Relaxed surfaces of Nb9S2Se2 (C2/m)

Miller indices refer to the conventional cell with roughly a = 23.9 Å, b = 3.4 Å, c = 19.9 Å, beta = 111.8°. A slab's termination, or an adsorbate's site, needn't be the most stable one. Unless it was free, the lattice is the bulk crystal's, which may come from another functional.

A (20-1) slab (27 Nb, 6 S and 6 Se atoms), relaxed in r2SCAN:
39
Lattice="3.3733 0 0 1.6866 18.9941 0 0 0 26.6801" pbc="T T F"
Se 3.373 7.41 7.35
Nb 1.687 5.689 8.411
S 3.373 10.639 8.444
Nb 1.687 8.834 8.94
S 3.373 13.789 9.383
Se 3.373 3.933 9.455
Nb 1.687 11.939 9.856
Se 3.373 17.07 10.018
Nb 3.373 6.746 10.2
Nb 1.687 15.116 10.756
Nb 3.373 9.909 11.033
S 1.687 1.245 11.147
Nb 1.687 4.74 11.415
Nb 1.687 18.409 11.592
Nb 3.373 13.142 11.975
Nb 1.687 7.919 12.152
Nb 3.373 2.632 12.456
Nb 3.373 16.391 12.798
Nb 1.687 11.129 12.98
Nb 3.373 5.884 13.34
Nb 1.687 0.639 13.7
Nb 1.687 14.371 13.882
Nb 3.373 9.136 14.224
Nb 1.687 3.849 14.528
Nb 1.687 17.62 14.705
Nb 3.373 12.353 15.089
Nb 1.687 7.028 15.265
S 1.687 10.523 15.533
Nb 3.373 1.859 15.647
Nb 3.373 15.646 15.924
Nb 3.373 5.022 16.48
Se 1.687 13.692 16.662
Nb 3.373 18.823 16.824
Se 3.373 7.835 17.225
S 1.687 16.973 17.297
Nb 1.687 2.934 17.74
S 3.373 1.129 18.236
Nb 1.687 6.079 18.27
Se 3.373 4.358 19.33

A (314) slab (135 Nb, 30 S and 30 Se atoms), relaxed in r2SCAN:
195
Lattice="13.0851 0 0 1.6403 23.9584 0 0 0 25.4216" pbc="T T F"
Se 3.968 0.536 7.072
Se 3.317 5.479 7.272
Se 4.189 11.25 7.407
S 13.381 9.147 7.495
S 6.97 7.451 7.632
S 1.691 15.306 7.562
Se 8.285 16.979 7.63
Se 9.016 22.594 7.624
S 10.762 12.966 7.698
S 12.155 19.17 7.678
S 5.53 20.775 7.699
Nb 1.46 1.229 7.76
Nb 3.965 3.024 7.857
Nb 1.187 3.983 7.881
Nb 1.063 6.802 7.916
Nb 11.876 2.026 7.973
Nb 11.628 4.896 8.037
Nb 11.408 7.667 8.006
Nb 8.726 11.54 8.031
Nb 6.3 12.688 8.049
Nb 3.602 13.762 8.045
Nb 14.142 20.649 8.048
Nb 9.357 0.341 8.124
Nb 8.994 8.782 8.091
Nb 6.22 9.775 8.118
Nb 11.466 10.586 8.095
Nb 6.137 15.484 8.081
Nb 3.727 16.676 8.065
Nb 14.07 17.654 8.131
Nb 3.46 19.47 8.121
Nb 13.848 23.354 8.08
Nb 6.439 1.05 8.161
Nb 9.177 2.912 8.158
Se 6.576 3.663 8.2
Nb 8.828 5.815 8.193
Nb 8.833 14.452 8.209
Nb 6.192 18.445 8.189
Nb 11.339 21.466 8.194
Nb 3.715 22.447 8.196
Se 2.585 2.255 9.895
Nb 2.769 4.993 9.954
Se 2.35 7.641 10.046
Nb 13.075 8.886 10.123
Nb 13.212 3.142 10.242
Nb 13.103 5.964 10.215
S 12.459 11.376 10.236
Nb 4.858 11.663 10.185
Se 2.502 12.921 10.233
Nb 2.144 15.601 10.169
Nb 7.575 7.769 10.312
Nb 10.298 9.74 10.348
Nb 10.317 12.696 10.31
Nb 4.88 14.603 10.329
Nb 7.618 16.532 10.345
S 13.055 16.959 10.275
Nb 12.502 19.439 10.314
Nb 4.859 20.446 10.322
Nb 9.607 23.176 10.336
Nb 0.467 0.329 10.378
Nb 10.658 1.189 10.423
Nb 7.841 2.05 10.401
Nb 10.494 3.975 10.379
Nb 10.343 6.847 10.361
S 5.496 9.208 10.372
Nb 7.639 10.722 10.36
Nb 7.544 13.593 10.361
S 9.751 15.181 10.379
Nb 4.873 17.5 10.382
Nb 2.189 18.516 10.358
Se 7.236 19.186 10.444
S 10.351 20.759 10.355
Nb 2.094 21.382 10.396
Nb 12.504 22.365 10.378
Se 5.563 0.346 10.455
Nb 5.079 2.985 10.456
Nb 7.752 4.847 10.465
S 4.253 22.861 10.502
Se 5.256 5.64 10.755
Se 1.352 4.375 12.178
Nb 1.465 7.012 12.491
Se 1.02 9.624 12.486
Nb 11.894 5.088 12.613
Nb 11.831 7.936 12.602
Nb 11.748 10.833 12.599
S 4.195 11.206 12.6
Nb 3.544 13.635 12.615
Se 1.202 14.918 12.59
Nb 13.815 17.52 12.642
Nb 9.38 0.242 12.725
Nb 12.047 2.126 12.716
Nb 9.25 3.096 12.721
Nb 9.172 5.967 12.711
Nb 9.094 8.839 12.7
Nb 6.297 9.808 12.706
Nb 8.963 11.692 12.697
Nb 6.321 12.693 12.682
S 11.091 13.295 12.669
Nb 8.925 14.593 12.701
Nb 6.133 15.501 12.716
Nb 3.51 16.541 12.683
S 11.662 18.85 12.663
Nb 3.388 19.352 12.739
Nb 13.851 20.392 12.705
Nb 11.059 21.3 12.72
Nb 13.663 23.2 12.74
S 1.063 0.729 12.822
Nb 6.596 1.101 12.822
Nb 6.513 3.999 12.82
Nb 6.45 6.847 12.808
S 8.322 17.044 12.758
Nb 6.169 18.373 12.779
Se 5.697 20.975 12.832
Nb 3.355 22.258 12.807
S 8.893 22.598 12.753
Se 4.239 2.31 12.935
Nb 3.794 4.922 12.93
Se 3.907 7.559 13.244
Se 13.087 6.295 14.667
S 2.646 13.032 14.92
S 12.847 2.727 15.049
Nb 10.592 7.088 14.957
Nb 7.85 7.959 15.043
Nb 13.265 8.949 14.966
Nb 10.503 9.885 15.02
Nb 7.686 10.746 14.998
Nb 4.791 11.606 15.044
Se 12.781 11.589 14.966
Nb 7.48 13.528 15.043
Nb 4.805 14.511 15.026
Se 12.748 16.707 14.978
Nb 2.026 18.393 15.039
S 10.233 20.712 15.042
Nb 10.705 1.213 15.061
Nb 8.046 2.194 15.073
Nb 10.768 4.166 15.11
Nb 8.001 5.088 15.061
Nb 10.377 12.717 15.085
S 9.633 15.134 15.067
Nb 2.04 15.447 15.1
Nb 7.482 16.454 15.107
Nb 4.71 17.377 15.063
S 6.929 18.934 15.147
Nb 12.366 19.361 15.076
Nb 2.019 21.29 15.093
Nb 12.44 22.3 15.06
Nb 9.667 23.197 15.112
Nb 0.4 0.271 15.237
S 5.885 0.559 15.186
Nb 5.241 5.97 15.207
Nb 5.132 8.792 15.18
Se 4.397 22.972 15.189
Nb 5.269 3.048 15.298
Nb 4.755 20.292 15.253
Se 2.909 4.293 15.375
Nb 2.489 6.942 15.468
Se 2.674 9.679 15.526
Nb 9.516 6.12 17.228
Se 11.768 8.272 17.221
Nb 3.184 13.446 17.225
Nb 8.645 14.427 17.227
Nb 13.792 17.448 17.232
Nb 11.151 21.441 17.213
Nb 6.878 1.348 17.326
Nb 12.123 2.159 17.304
Nb 9.35 3.153 17.33
Nb 9.166 9.022 17.264
Nb 11.905 10.885 17.261
Nb 8.986 11.594 17.297
Nb 6.136 12.54 17.341
Nb 3.439 16.423 17.301
Nb 5.914 18.239 17.291
Nb 13.847 20.409 17.341
Nb 9.618 0.395 17.39
Nb 6.936 4.267 17.415
Nb 6.716 7.038 17.384
Nb 6.468 9.908 17.449
Nb 5.842 15.244 17.374
Nb 3.172 19.217 17.357
Nb 3.297 22.131 17.376
Nb 13.684 23.205 17.373
Nb 4.195 5.133 17.506
Nb 4.072 7.952 17.541
Nb 1.294 8.911 17.564
Nb 3.799 10.705 17.662
S 1.369 15.118 17.723
S 7.829 16.723 17.743
S 9.222 22.927 17.724
S 11.374 4.484 17.789
Se 10.968 13.299 17.797
Se 11.699 18.914 17.791
S 4.963 2.788 17.926
S 5.208 20.587 17.86
Se 1.069 0.685 18.015
Se 1.942 6.455 18.149
Se 1.291 11.399 18.35

A (10-1) slab (54 Nb, 12 S and 12 Se atoms), relaxed in r2SCAN with the first 46 atoms held:
78
Lattice="3.3733 0 0 0 24.8627 0 0 0 33.6328" pbc="T T F"
Nb 1.687 3.708 11.64
Nb 1.687 17.516 11.841
Nb 0 9.023 12.151
Nb 1.687 0.511 12.342
Nb 1.687 14.295 12.543
Nb 0 5.76 12.935
Nb 0 19.548 13.063
Nb 1.687 22.073 13.132
Nb 1.687 10.999 13.26
Nb 0 2.463 13.653
Nb 0 16.247 13.853
Nb 1.687 7.736 14.044
Nb 0 24.105 14.354
Nb 0 13.051 14.555
Se 1.687 18.175 14.615
Nb 1.687 4.45 14.77
Se 0 21.333 15.072
S 1.687 14.85 15.164
Nb 0 9.828 15.261
Nb 1.687 1.219 15.567
S 1.687 11.642 15.86
Nb 0 6.506 16.059
Nb 1.687 22.95 16.331
Nb 0 3.259 16.805
Se 1.687 8.427 16.807
S 1.687 5.087 17.302
Nb 0 0 17.568
S 1.687 19.776 17.834
Se 1.687 16.436 18.328
Nb 0 21.604 18.331
Nb 1.687 1.912 18.805
Nb 0 18.357 19.077
S 1.687 13.221 19.276
Nb 1.687 23.643 19.569
Nb 0 15.034 19.875
S 1.687 10.013 19.971
Se 0 3.53 20.064
Nb 1.687 20.413 20.366
Se 1.687 6.688 20.521
Nb 0 11.812 20.581
Nb 0 0.757 20.782
Nb 1.687 17.127 21.092
Nb 0 8.615 21.283
Nb 0 22.4 21.483
Nb 1.687 13.864 21.876
Nb 1.687 2.79 22.004
Nb 0 15.019 7.667
Nb 1.687 16.706 8.675
S 0 11.772 8.793
Se 0 8.395 9.388
Nb 1.687 13.616 9.385
Nb 0 18.574 9.953
Nb 1.687 10.347 10.097
S 0 5.135 10.344
Nb 0 15.547 10.697
Nb 1.687 6.962 10.932
S 0 1.906 11.024
Se 1.687 20.301 11.091
Nb 0 12.313 11.41
Se 0 23.445 11.575
Nb 0 5.245 22.045
Nb 0 19.087 22.205
Nb 1.687 10.585 22.55
Nb 1.687 24.353 22.799
Nb 0 15.81 23.006
Nb 1.687 7.453 23.267
Nb 1.687 21.127 23.499
Se 0 1.432 23.569
Nb 0 12.518 23.707
Se 1.687 4.782 23.944
S 0 22.942 24.104
Nb 1.687 17.862 24.211
Nb 0 9.311 24.427
S 0 19.698 24.795
Nb 1.687 14.496 25.062
Nb 1.687 11.241 25.537
Se 0 16.433 25.772
S 0 12.997 26.313

A (31-2) slab (108 Nb, 24 S and 24 Se atoms), relaxed in r2SCAN:
156
Lattice="13.0851 0 0 -3.6183 18.7224 0 0 0 26.838" pbc="T T F"
Se 10.12 0.428 7.08
Se 2.694 1.077 7.221
Se 11.017 10.257 7.239
S -0.8 7.116 7.448
S 9.213 13.312 7.367
S 0.783 4.174 7.597
Nb 5.383 16.717 7.626
Nb 6.812 13.795 7.703
Nb 9.885 7.842 7.84
Nb 8.442 10.82 7.784
Nb 11.407 4.731 7.97
Nb 0.037 1.763 8.133
Nb 2.987 17.147 8.236
Nb -2.419 17.784 8.24
Nb 4.297 14.283 8.534
Nb 5.798 11.43 8.645
Nb 10.202 2.444 8.732
Nb 7.309 8.497 8.722
Nb 8.815 5.474 8.808
Nb 8.124 18.088 8.874
Nb 9.441 15.185 8.976
Nb -2.32 12.239 9.05
Nb 2.312 2.869 9.191
Nb 0.71 6.162 9.222
Nb -0.661 8.956 9.158
Se 1.841 15.019 9.196
Nb 3.882 0.172 9.398
Se 6.39 6.155 9.645
S 3.532 12.095 9.592
Nb 5.447 18.644 9.611
S 5.073 9.223 9.692
S 8.14 3.239 9.787
Nb 6.857 15.725 9.751
Nb 9.893 9.768 9.91
Nb 8.297 12.78 9.859
Nb 11.334 6.705 10.01
Nb -0.237 3.697 10.083
Se 6.467 0.085 10.217
Se -1.041 16.851 10.216
Nb 1.251 0.71 10.349
Nb 4.167 16.211 10.516
Nb 5.667 13.298 10.684
Nb 7.23 10.321 10.782
Nb 8.719 7.328 10.852
Se -0.819 11.012 10.883
S -2.595 13.904 10.869
Nb 11.677 1.319 11.032
Nb 10.242 4.328 10.967
S 1.997 4.822 10.951
S 0.543 7.862 11.039
Se 3.714 1.963 11.223
Nb 1.435 16.724 11.222
Nb 9.534 17.08 11.204
Nb 2.853 13.708 11.442
Nb 4.374 10.787 11.621
Nb 7.43 4.829 11.737
Nb 5.889 7.865 11.712
Nb 8.967 1.889 11.784
Nb 6.841 17.622 11.897
Nb -1.617 8.68 12.129
Nb 9.891 11.72 12.075
Nb 8.332 14.626 12.052
Nb -0.129 5.695 12.208
Nb 1.348 2.716 12.335
Se 0.524 14.499 12.41
Nb -0.803 18.415 12.456
Nb 4.13 18.108 12.602
S 2.185 11.574 12.688
Se 5.038 5.544 12.76
S 3.7 8.633 12.771
Nb 5.574 15.181 12.783
S 6.833 2.688 12.884
Nb 7.054 12.185 12.866
Nb 10.115 6.204 13.03
Nb 8.618 9.201 12.966
Nb 11.655 3.195 13.137
Nb 0.078 0.251 13.324
Se -2.301 16.431 13.432
Se 1.627 18.234 13.406
Nb 2.867 15.692 13.514
Nb 4.374 12.748 13.701
Nb 5.915 9.739 13.808
Nb 7.412 6.742 13.872
Nb 8.976 3.758 13.972
S 9.197 13.255 13.954
Nb 10.456 0.762 14.055
S 0.759 4.368 14.15
S -0.756 7.309 14.067
Se 10.991 10.399 14.078
Nb 8.282 16.556 14.236
Se 2.421 1.443 14.428
Nb 0.129 16.249 14.382
Nb 1.596 13.226 14.503
Nb 3.074 10.248 14.63
Nb 4.562 7.263 14.709
Nb 7.698 1.316 14.786
Nb 6.139 4.222 14.763
Nb 5.57 17.043 14.941
Nb 10.141 8.077 15.126
Nb 8.6 11.114 15.101
Nb 7.063 14.054 15.054
Nb 11.656 5.155 15.217
Nb 0.092 2.234 15.396
Se -0.769 13.979 15.615
Nb 2.877 17.585 15.634
Nb -2.109 17.941 15.616
S 2.402 8.081 15.799
Nb 4.353 14.624 15.806
S 0.948 11.121 15.887
Nb 5.788 11.614 15.871
S 5.54 2.038 15.969
Se 3.764 4.93 15.955
Nb 7.311 8.615 15.986
Nb 8.799 5.622 16.056
Nb 10.363 2.644 16.154
Nb 8.245 18.454 16.322
Nb 1.693 15.232 16.488
Se 9.563 15.857 16.621
Se 0.368 17.813 16.622
Nb 4.695 9.237 16.828
Nb 3.182 12.246 16.755
Nb 6.137 6.174 16.928
Nb 7.733 3.163 16.979
Nb 9.173 0.218 17.087
S 10.957 6.72 17.146
S 7.89 12.703 17.051
S -0.588 3.848 17.246
Se 9.64 9.787 17.193
Nb 6.964 16.021 17.227
Nb -0.937 15.77 17.44
Se 1.104 0.923 17.642
Nb 2.234 9.78 17.616
Nb 0.632 13.073 17.647
Nb 3.606 6.986 17.679
Nb 5.265 3.703 17.788
Nb 6.589 0.757 17.862
Nb 7.214 10.469 18.03
Nb 4.287 16.577 17.964
Nb 8.721 7.445 18.116
Nb 5.827 13.498 18.106
Nb 10.231 4.513 18.193
Nb 11.733 1.659 18.304
Nb 1.745 16.881 18.598
Nb 9.424 17.518 18.602
Nb 2.907 14.179 18.705
Nb 4.623 11.212 18.868
Nb 6.145 8.1 18.998
Nb 9.218 2.148 19.135
Nb 7.588 5.123 19.054
S 2.162 11.768 19.241
Nb 7.028 17.947 19.212
S 3.744 8.827 19.39
S 6.817 2.63 19.471
Se 5.013 5.686 19.599
Se 0.25 14.866 19.616
Se 5.91 15.514 19.758

A (001) slab (27 Nb, 6 S and 6 Se atoms), relaxed in r2SCAN with the first 21 atoms held:
39
Lattice="3.3733 0 0 -1.6866 12.0672 0 0 0 32.4819" pbc="T T F"
Nb 0 3.251 11.879
S 1.687 8.506 11.908
Nb 1.687 0.915 12.537
Nb 1.687 10.821 13.259
S 1.687 3.22 13.765
Nb 0 8.539 13.825
Se 1.687 6.679 14.741
Nb 0 1.623 14.786
Nb 0 11.403 15.465
Nb 1.687 9.177 16.115
Se 0 4.22 16.774
Nb 0 6.907 16.801
Nb 1.687 2.201 17.127
Nb 0 0 17.713
Nb 0 9.866 18.299
Nb 1.687 5.161 18.625
Se 1.687 7.847 18.652
Nb 0 2.89 19.311
Nb 1.687 0.664 19.961
Nb 1.687 10.444 20.64
Se 0 5.388 20.685
S 1.687 3.756 7.179
Nb 0 1.85 7.437
Nb 0 11.849 8.222
Nb 0 4.513 8.937
S 1.687 10.108 9.023
Nb 1.687 2.526 9.626
Nb 0 0.376 10.339
Se 1.687 5.127 10.875
Nb 0 10.108 10.975
Nb 1.687 3.593 21.645
S 0 8.886 21.909
Nb 0 1.352 22.181
Nb 0 11.337 22.759
S 0 3.59 23.618
Nb 1.687 9.394 23.833
Nb 1.687 1.831 24.312
Nb 1.687 11.591 25.063
Se 0 9.578 25.891

A (313) slab (108 Nb, 24 S and 24 Se atoms), relaxed in r2SCAN with the first 58 atoms held:
156
Lattice="13.0851 0 0 2.9447 22.0991 0 0 0 25.0259" pbc="T T F"
Nb 2.457 14.123 10.573
Nb 5.104 16.009 10.654
S 7.239 17.629 10.654
Se 13.148 11.911 10.834
S 13.418 15.492 10.791
Nb 2.458 17.008 10.855
Nb 5.056 18.904 10.906
Nb 12.737 17.917 11.036
Nb 15.333 19.806 11.089
S 4.423 21.368 11.149
Se 10.383 19.149 11.229
Nb 12.699 20.806 11.296
Nb 12.379 0.558 11.389
Nb 9.919 21.783 11.444
Nb 9.599 1.535 11.537
Se 11.915 3.192 11.604
S 4.79 0.973 11.685
Nb 6.965 2.535 11.744
Nb 9.561 4.424 11.798
Nb 4.157 3.437 11.927
Nb 6.755 5.333 11.978
S 8.88 6.849 12.042
Se 9.15 10.43 11.999
S 1.974 4.712 12.179
Nb 4.109 6.332 12.179
Nb 6.756 8.218 12.26
Nb 1.352 7.176 12.427
Nb 3.994 9.155 12.444
Nb 6.636 11.152 12.45
Se 12.07 8.401 12.618
Nb 9.366 13.033 12.576
Nb 14.374 10.081 12.664
Nb 3.954 12.03 12.713
Nb 6.619 13.979 12.762
Se 8.923 15.658 12.808
Nb 11.628 11.026 12.85
Nb 14.357 12.907 12.977
Nb 3.914 14.904 12.982
Nb 6.556 16.884 12.999
Nb 14.238 15.842 13.166
Nb 3.799 17.728 13.247
S 5.934 19.348 13.248
Se 11.843 13.629 13.428
S 12.114 17.21 13.384
Nb 14.239 18.727 13.448
Nb 3.751 20.622 13.499
Nb 11.432 19.635 13.629
S 0.174 0.987 13.742
Nb 14.029 21.525 13.683
Se 9.079 20.868 13.822
Nb 8.45 0.425 13.889
Nb 5.67 1.402 14.037
Nb 11.074 2.277 13.982
Nb 8.294 3.254 14.13
Se 10.61 4.911 14.197
S 3.486 2.692 14.278
Nb 5.66 4.254 14.337
Nb 8.257 6.143 14.391
Se 2.009 5.208 7.139
Se 11.055 11.948 7.28
Nb 8.776 10.609 7.599
Nb 3.906 6.974 7.666
Nb 1.359 7.572 7.845
Se 9.334 7.993 7.791
Nb 6.601 8.543 7.802
S 8.167 15.74 7.772
Nb 3.892 9.527 7.876
Nb 6.348 11.445 7.925
S 14.822 13.995 7.888
Nb 8.93 13.396 8.011
Nb 11.498 9.527 8.123
Se 14.279 10.175 8.05
Nb 6.21 14.2 8.132
Nb 3.636 12.353 8.21
Se 11.894 17.658 8.2
S 5.461 19.475 8.322
Nb 3.773 15.304 8.37
Nb 6.228 17.092 8.465
Se 12.959 1.287 8.64
Nb 14.048 16.242 8.587
Nb 3.431 18.026 8.565
Nb 14.012 19.121 8.772
S 9.283 21.565 8.827
Nb 3.474 20.86 8.948
Nb 11.297 20.085 9.025
Nb 13.803 21.823 9.008
Nb 8.388 0.856 9.193
S 10.126 4.943 9.206
Nb 10.824 2.61 9.351
S 3.555 3.097 9.447
Nb 8.04 3.589 9.445
Nb 5.634 1.767 9.522
Nb 5.518 4.721 9.588
Nb 8.206 6.449 9.704
Nb 2.738 5.39 9.774
Nb 5.351 7.484 9.932
Nb 8.031 9.398 9.867
Nb 10.662 11.333 9.91
Se 13.375 6.683 10.005
Nb 2.58 8.375 10.09
Nb 5.247 10.273 10.156
Nb 7.88 12.264 10.188
Se 10.213 13.977 10.211
Nb 12.955 9.322 10.299
Nb 2.526 11.206 10.389
Nb 5.158 13.161 10.434
Nb 7.869 15.204 10.372
Nb 2.843 5.123 14.535
Nb 5.53 7.082 14.559
S 7.689 8.582 14.597
S 13.765 6.421 14.747
Nb 2.857 8.033 14.726
Se 7.901 12.148 14.674
Nb 5.604 10.002 14.899
Nb 2.817 10.879 14.965
Nb 5.375 12.915 15.023
Nb 13.14 8.879 15.05
Nb 8.046 14.741 15.13
Nb 13.165 11.789 15.175
Nb 2.605 13.704 15.158
Nb 10.39 12.766 15.32
Se 10.835 10.187 15.355
Nb 5.199 15.662 15.375
Nb 5.046 18.52 15.421
Nb 2.469 16.564 15.546
Se 7.352 17.283 15.588
Nb 12.826 17.467 15.662
Nb 13.076 14.524 15.771
Nb 15.394 19.325 15.814
Nb 12.466 0.139 15.906
Nb 12.971 20.423 15.95
S 4.321 20.795 16.117
Nb 10.194 21.391 16.08
Nb 9.676 1.059 16.222
Se 10.494 15.125 16.343
S 10.952 19.046 16.308
Nb 7.208 2.22 16.417
Nb 9.705 3.952 16.403
Nb 4.46 3.212 16.473
S 11.722 2.445 16.574
Nb 7.024 4.939 16.65
Se 5.113 0.662 16.776
Nb 4.542 6.061 16.844
Nb 7.051 7.824 16.819
Nb 1.749 6.994 16.927
Nb 4.227 8.766 17.026
S 2.505 4.62 17.128
Nb 4.39 11.775 17.172
Se 9.139 6.362 17.297
Nb 1.791 9.868 17.252
Se 6.282 13.994 17.297
Nb 3.659 14.491 17.324
Nb 12.439 10.826 17.421
S 6.271 10.06 17.546
Nb 14.627 12.608 17.452
S 12.871 8.334 17.595
